Relaxed structures: I-42d CuPN2(100) on P63mc CdSe(0001)A

2 cells of CuPN2(100) on 4 of CdSe(0001)A, with [01-1] along [11-20]; the film is strained by −2.2% and −2.7% in the plane and +2.6% along its normal. The learned potential PET-MAD placed the film on the substrate, for up to three pairs of terminations. DFT then relaxed up to 6 Å on each side of the interface, with the rest of the substrate held and the rest of the film rigid, and the same atoms of each slab alone.

The interface (28 Cd, 32 Cu, 64 N, 32 P and 28 Se atoms), relaxed in r2SCAN+rVV10:
184
Lattice="8.6569 0 0 -4.3285 7.4971 0 0 0 56" pbc="T T F"
Cd 6.493 3.735 6.848
Se 2.168 1.248 7.642
Se 6.497 1.343 7.877
Se -0.092 4.949 7.863
Se 4.42 4.94 7.882
Cd 2.167 6.235 8.543
Cd 0.19 2.4 8.845
Cd 4.155 2.378 8.847
Cd -2.165 6.456 8.846
Se 2.164 6.247 11.261
Se 0.008 2.495 11.465
Se 4.32 2.494 11.467
Se -2.165 6.257 11.467
Cd 2.164 1.25 12.271
Cd 6.493 1.25 12.271
Cd 0 4.998 12.271
Cd 4.329 4.998 12.271
Se 2.164 1.25 14.924
Se 6.493 1.25 14.924
Se 0 4.998 14.924
Se 4.329 4.998 14.924
Cd 0 2.499 15.796
Cd 4.329 2.499 15.796
Cd -2.164 6.248 15.796
Cd 2.164 6.248 15.796
Se 0 2.499 18.448
Se 4.329 2.499 18.448
Se -2.164 6.248 18.448
Se 2.164 6.248 18.448
Cd 2.164 1.25 19.32
Cd 6.493 1.25 19.32
Cd 0 4.998 19.32
Cd 4.329 4.998 19.32
Se 2.164 1.25 21.973
Se 6.493 1.25 21.973
Se 0 4.998 21.973
Se 4.329 4.998 21.973
Cd 0 2.499 22.844
Cd 4.329 2.499 22.844
Cd -2.164 6.248 22.844
Cd 2.164 6.248 22.844
Se -0.082 2.507 25.475
Se 4.292 2.721 25.491
Se 1.92 6.22 25.466
Se -2.231 6.335 25.516
Cd 6.351 1.252 26.164
Cd 2.149 1.381 26.27
Cd 4.128 5.258 26.436
Cd -0.266 4.938 26.603
Se 7.048 0.726 28.705
Se 1.008 4.545 28.835
Se 3.076 1.26 28.872
Se 5.313 5.026 28.866
Cd 0.58 1.32 29.978
Cd 6.267 2.88 29.991
Cd -0.242 6.557 29.975
Cu 6.411 0.132 30.828
P 3.124 2.702 30.771
Cu 0.011 3.888 30.781
P -3.461 6.287 30.756
N 4.579 2.535 31.423
N -1.967 6.273 31.382
N 2.034 1.97 31.885
N 4.159 5.704 31.918
N -1.346 3.311 31.998
N 0.736 7.046 32.033
N 7.877 0.722 32.318
N 1.387 4.469 32.345
Cu 2.535 0.141 32.735
Cu 4.66 3.916 32.768
Cu -1.597 5.076 32.832
Cu 4.884 1.317 32.871
P -1.007 2.16 33.042
P 1.66 3.069 33.078
P 1.147 5.899 33.053
P 3.818 6.808 33.073
N 0.357 2.523 33.909
N 2.507 6.298 33.917
N 6.44 1.945 34.182
N 2.879 3.215 34.177
N -0.061 5.668 34.203
N -3.623 6.975 34.18
N 3.535 0.693 34.53
N 5.701 4.452 34.531
Cu 6.576 0.25 35.301
Cu 0.54 1.149 35.335
P 3.266 2.115 35.305
P 6.007 3.039 35.311
Cu 0.087 3.976 35.304
Cu 2.706 4.902 35.33
P -3.23 5.873 35.303
P -0.489 6.777 35.316
N 4.64 2.565 36.08
N -1.859 6.318 36.087
N 2.085 1.947 36.453
N -1.466 3.215 36.453
N 4.249 5.696 36.453
N 0.698 6.964 36.453
N 7.884 0.708 36.856
N 1.391 4.456 36.856
Cu 2.25 0.228 37.602
Cu 4.865 1.186 37.601
P -1.06 2.123 37.608
P 1.679 3.04 37.608
Cu 4.415 3.977 37.602
Cu -1.627 4.934 37.601
P 1.104 5.872 37.608
P 3.844 6.789 37.608
N 0.309 2.583 38.365
N 2.473 6.332 38.365
N 6.413 1.947 38.735
N 2.862 3.215 38.735
N -0.08 5.696 38.735
N -3.631 6.964 38.735
N 3.556 0.708 39.138
N 5.72 4.456 39.138
Cu 6.579 0.228 39.884
Cu 0.537 1.186 39.883
P 3.269 2.123 39.89
P 6.008 3.04 39.89
Cu 0.086 3.977 39.884
Cu 2.701 4.934 39.883
P -3.224 5.872 39.89
P -0.485 6.789 39.89
N 4.637 2.583 40.647
N -1.855 6.332 40.647
N 2.085 1.947 41.017
N -1.466 3.215 41.017
N 4.249 5.696 41.017
N 0.698 6.964 41.017
N 7.884 0.708 41.42
N 1.391 4.456 41.42
Cu 2.25 0.228 42.166
Cu 4.865 1.186 42.165
P -1.06 2.123 42.172
P 1.679 3.04 42.172
Cu 4.415 3.977 42.166
Cu -1.627 4.934 42.165
P 1.104 5.872 42.172
P 3.844 6.789 42.172
N 0.309 2.583 42.929
N 2.473 6.332 42.929
N 6.413 1.947 43.299
N 2.862 3.215 43.299
N -0.08 5.696 43.299
N -3.631 6.964 43.299
N 3.568 0.702 43.658
N 5.732 4.45 43.658
Cu 6.484 0.222 44.456
Cu 0.575 1.175 44.466
P 3.271 2.103 44.46
P 6.011 3.047 44.472
Cu -0.008 3.971 44.456
Cu 2.739 4.923 44.466
P -3.222 5.851 44.46
P -0.482 6.796 44.472
N 4.64 2.572 45.177
N -1.852 6.321 45.177
N 2.096 1.936 45.541
N 4.26 5.684 45.541
N -1.505 3.225 45.6
N 0.659 6.974 45.6
N 7.828 0.701 45.844
N 1.335 4.449 45.844
P -1.065 2.084 46.706
P 1.682 3.075 46.692
P 1.099 5.833 46.706
P 3.846 6.823 46.692
Cu 4.455 3.289 46.938
Cu -2.037 7.038 46.938
N 0.323 2.528 47.428
N 2.487 6.277 47.428
N 6.531 1.829 47.905
N 2.734 3.223 47.894
N 0.038 5.577 47.905
N -3.759 6.972 47.894
Cu 4.8 1.096 48.074
Cu -1.693 4.845 48.074
Cu 1.506 1.305 48.39
Cu 3.67 5.054 48.39
N 3.146 0.33 48.553
N 5.31 4.078 48.553
P 6.233 2.901 49.183
P -0.259 6.65 49.183

The strained slab of I-42d CuPN2(100) alone (32 Cu, 64 N and 32 P atoms), relaxed in r2SCAN+rVV10:
128
Lattice="8.6569 0 0 -4.3285 7.4971 0 0 0 33.6" pbc="T T F"
N 6.55 1.924 6.951
Cu 6.69 0.209 7.714
P 5.536 2.798 7.79
P -0.684 6.16 7.774
Cu -0.668 2.813 7.95
Cu 5.507 4.859 8.255
N 0.692 6.841 8.289
Cu 0.209 0.629 8.429
Cu 1.021 5.01 8.723
N 0.872 3.201 8.934
N -1.828 6.01 8.958
N 4.77 2.117 9.084
N 3.204 7.157 9.268
N 1.78 0.869 9.486
N 3.918 4.605 9.466
Cu 5.474 0.335 9.872
P 1.396 2.312 10.143
P 4.211 3.186 10.199
P -2.215 6.964 10.224
P 3.656 5.995 10.26
N 2.808 2.741 10.94
N -3.573 6.423 11.019
N 0.32 2.068 11.369
N 5.35 3.346 11.364
N 2.505 5.786 11.409
N -1.045 7.131 11.351
N 6.072 0.815 11.701
N -0.397 4.595 11.72
Cu 0.463 0.379 12.407
Cu 3.049 1.365 12.401
P 5.816 2.241 12.437
P -0.129 3.2 12.426
Cu 2.615 4.076 12.428
Cu 5.285 5.044 12.441
P -0.655 5.975 12.44
P 2.046 6.917 12.472
N -1.483 2.701 13.248
N 0.687 6.462 13.275
N 4.628 2.083 13.604
N 1.077 3.351 13.603
N -1.865 5.832 13.604
N 3.241 7.1 13.603
N 1.771 0.844 14.007
N 3.935 4.592 14.007
Cu 4.794 0.364 14.752
Cu 7.409 1.322 14.752
P 1.484 2.259 14.758
P 4.223 3.176 14.758
Cu -1.699 4.113 14.752
Cu 0.916 5.07 14.752
P 3.648 6.008 14.758
P -2.27 6.925 14.758
N 2.852 2.719 15.516
N -3.64 6.468 15.516
N 0.3 2.083 15.886
N 5.406 3.351 15.885
N 2.464 5.832 15.886
N -1.087 7.1 15.885
N 6.099 0.844 16.288
N -0.394 4.592 16.288
Cu 0.466 0.364 17.034
Cu 3.08 1.322 17.033
P 5.812 2.259 17.04
P -0.106 3.176 17.04
Cu 2.63 4.113 17.034
Cu 5.245 5.07 17.033
P -0.681 6.008 17.04
P 2.059 6.925 17.04
N -1.476 2.719 17.798
N 0.688 6.468 17.798
N 4.628 2.083 18.168
N 1.077 3.351 18.167
N -1.865 5.832 18.168
N 3.241 7.1 18.167
N 1.771 0.844 18.57
N 3.935 4.592 18.57
Cu 4.794 0.364 19.316
Cu 7.409 1.322 19.315
P 1.484 2.259 19.322
P 4.223 3.176 19.322
Cu -1.699 4.113 19.316
Cu 0.916 5.07 19.315
P 3.648 6.008 19.322
P -2.27 6.925 19.322
N 2.852 2.719 20.08
N -3.64 6.468 20.08
N 0.3 2.083 20.45
N 5.406 3.351 20.449
N 2.464 5.832 20.45
N -1.087 7.1 20.449
N 6.111 0.838 20.809
N -0.381 4.587 20.809
Cu 0.371 0.358 21.606
Cu 3.119 1.311 21.617
P 5.814 2.239 21.611
P -0.102 3.183 21.623
Cu 2.535 4.107 21.606
Cu 5.283 5.059 21.617
P -0.678 5.987 21.611
P 2.062 6.932 21.623
N -1.473 2.709 22.327
N 0.691 6.457 22.327
N 4.64 2.072 22.691
N -1.853 5.821 22.691
N 1.038 3.361 22.75
N 3.203 7.11 22.75
N 1.715 0.837 22.994
N 3.879 4.585 22.994
P 4.226 3.211 23.843
P -2.267 6.959 23.843
P 1.478 2.22 23.857
P 3.643 5.969 23.857
Cu -1.658 3.425 24.088
Cu 0.506 7.174 24.088
N 2.866 2.664 24.578
N -3.626 6.413 24.578
N 5.277 3.359 25.044
N -1.215 7.108 25.044
N 0.418 1.965 25.055
N 2.582 5.713 25.055
Cu 7.344 1.232 25.225
Cu 0.851 4.981 25.225
Cu 4.05 1.442 25.541
Cu -2.443 5.19 25.541
N 5.69 0.466 25.703
N -0.803 4.214 25.703
P 0.12 3.038 26.333
P 2.284 6.786 26.333

The interface (28 Cd, 32 Cu, 64 N, 32 P and 28 Se atoms), relaxed in r2SCAN+rVV10:
184
Lattice="8.6569 0 0 -4.3285 7.4971 0 0 0 56" pbc="T T F"
Se 2.164 1.189 6.633
Se -0.056 5.033 6.636
Se 4.388 5.036 6.637
Cd 0.44 2.755 7.717
Cd 3.894 2.754 7.712
Cd 2.164 5.75 7.71
Cd -2.161 6.254 7.722
Se -0.002 2.505 10.31
Se 4.327 2.504 10.308
Se 2.164 6.253 10.305
Se -2.165 6.254 10.38
Cd 2.163 1.253 11.2
Cd 6.491 1.254 11.193
Cd -0.002 5.006 11.199
Cd 4.331 5.004 11.199
Se 2.164 1.25 13.849
Se 6.493 1.25 13.849
Se 0 4.998 13.849
Se 4.329 4.998 13.849
Cd 0 2.499 14.721
Cd 4.329 2.499 14.721
Cd -2.164 6.248 14.721
Cd 2.164 6.248 14.721
Se 0 2.499 17.373
Se 4.329 2.499 17.373
Se -2.164 6.248 17.373
Se 2.164 6.248 17.373
Cd 2.164 1.25 18.245
Cd 6.493 1.25 18.245
Cd 0 4.998 18.245
Cd 4.329 4.998 18.245
Se 2.164 1.25 20.897
Se 6.493 1.25 20.897
Se 0 4.998 20.897
Se 4.329 4.998 20.897
Cd 0 2.499 21.769
Cd 4.329 2.499 21.769
Cd -2.164 6.248 21.769
Cd 2.164 6.248 21.769
Se 0 2.499 24.422
Se 4.329 2.499 24.422
Se -2.164 6.248 24.422
Se 2.164 6.248 24.422
Cd 2.166 1.244 25.24
Cd 6.511 1.235 25.294
Cd 0.004 4.979 25.288
Cd 4.302 5.013 25.379
Se 1.971 1.515 27.811
Se 6.642 1.191 27.939
Se 0.129 5.309 27.858
Se 4.243 5.18 28.247
Cd 4.336 2.36 28.394
Cd -2.12 6.521 28.542
Cd -0.717 3.187 29.13
Cd 2.097 6.549 29.713
Se 1.537 2.925 30.537
Cu 3.802 4.293 30.493
P 5.319 2.563 30.935
P -1.033 6.389 30.938
Cu 0.742 0.616 30.984
N 6.84 3.052 31.175
N 0.5 6.564 31.326
Cu 7.183 1.239 31.649
N 3.516 7.011 31.774
N -1.912 5.859 32.206
N 4.537 2.051 32.278
N 0.995 3.416 32.297
N 3.942 4.56 32.475
N 1.823 0.884 32.65
Cu -1.137 4.026 32.732
Cu 1.107 5.359 32.771
Cu 5.109 0.281 32.936
P 3.71 6.07 33.069
P 4.185 3.204 33.348
P -2.279 6.954 33.34
P 1.475 2.275 33.373
N -3.669 6.469 34.063
N 2.835 2.759 34.183
N 2.464 5.891 34.242
N 5.395 3.394 34.429
N -1.081 7.113 34.44
N 0.282 2.057 34.456
N 6.044 0.848 34.736
N -0.448 4.562 34.73
Cu 0.424 0.356 35.503
Cu 3.091 1.3 35.543
P 5.801 2.251 35.5
P -0.149 3.174 35.525
Cu 2.603 4.241 35.489
Cu 5.207 5.089 35.49
P -0.68 5.969 35.51
P 2.048 6.939 35.46
N -1.507 2.703 36.317
N 0.704 6.418 36.269
N 4.605 2.082 36.65
N 1.054 3.35 36.649
N -1.888 5.83 36.65
N 3.218 7.098 36.649
N 1.747 0.842 37.053
N 3.912 4.59 37.053
Cu 4.771 0.362 37.798
Cu 7.386 1.32 37.797
P 1.46 2.257 37.804
P 4.2 3.174 37.804
Cu -1.722 4.111 37.798
Cu 0.893 5.069 37.797
P 3.625 6.006 37.804
P -2.293 6.923 37.804
N 2.829 2.717 38.562
N -3.663 6.466 38.562
N 0.276 2.082 38.932
N 5.382 3.35 38.931
N 2.441 5.83 38.932
N -1.11 7.098 38.931
N 6.076 0.842 39.334
N -0.417 4.59 39.334
Cu 0.442 0.362 40.08
Cu 3.057 1.32 40.079
P 5.789 2.257 40.086
P -0.129 3.174 40.086
Cu 2.606 4.111 40.08
Cu 5.221 5.069 40.079
P -0.704 6.006 40.086
P 2.035 6.923 40.086
N -1.499 2.717 40.844
N 0.665 6.466 40.844
N 4.605 2.082 41.214
N 1.054 3.35 41.213
N -1.888 5.83 41.214
N 3.218 7.098 41.213
N 1.747 0.842 41.616
N 3.912 4.59 41.616
Cu 4.771 0.362 42.362
Cu 7.386 1.32 42.361
P 1.46 2.257 42.368
P 4.2 3.174 42.368
Cu -1.722 4.111 42.362
Cu 0.893 5.069 42.361
P 3.625 6.006 42.368
P -2.293 6.923 42.368
N 2.829 2.717 43.125
N -3.663 6.466 43.125
N 0.276 2.082 43.495
N 5.382 3.35 43.495
N 2.441 5.83 43.495
N -1.11 7.098 43.495
N 6.088 0.836 43.855
N -0.405 4.585 43.855
Cu 0.348 0.357 44.652
Cu 3.095 1.309 44.663
P 5.791 2.237 44.657
P -0.126 3.181 44.669
Cu 2.512 4.105 44.652
Cu 5.26 5.058 44.663
P -0.701 5.986 44.657
P 2.038 6.93 44.669
N -1.496 2.707 45.373
N 0.668 6.455 45.373
N 4.616 2.07 45.737
N -1.876 5.819 45.737
N 1.015 3.36 45.796
N 3.179 7.108 45.796
N 1.691 0.835 46.04
N 3.856 4.584 46.04
P 1.455 2.219 46.902
P 4.202 3.209 46.888
P 3.619 5.967 46.902
P -2.29 6.958 46.888
Cu -1.681 3.424 47.134
Cu 0.483 7.172 47.134
N 2.843 2.663 47.624
N -3.65 6.411 47.624
N 0.394 1.963 48.101
N 5.254 3.358 48.09
N 2.559 5.712 48.101
N -1.239 7.106 48.09
Cu 7.32 1.231 48.271
Cu 0.828 4.979 48.271
Cu 4.027 1.44 48.587
Cu -2.466 5.188 48.587
N 5.667 0.464 48.749
N -0.826 4.212 48.749
P 0.097 3.036 49.379
P 2.261 6.784 49.379
